Relaxed structures from a DFT study of the gas-phase addition RuO4 + CH3OH → RuO3(CH3O)(OH)

They can include metastable forms and fragments. Learned potentials proposed many of the starting structures.

A free molecule (1 C, 4 H, 5 O and 1 Ru atoms, singlet), relaxed in ωB97X-D3(BJ):
11
pbc="F F F"
Ru 0.58 -0.761 -0.837
C -1.21 0.493 1.091
H -0.626 1.416 1.227
H -2.28 0.728 1.222
H -0.902 -0.258 1.842
O -1.067 -0.022 -0.209
O 0.975 1.083 -0.523
H 1.913 1.208 -0.739
O 2.205 -0.757 -1.277
O 0.59 -1.851 0.408
O -0.177 -1.279 -2.205
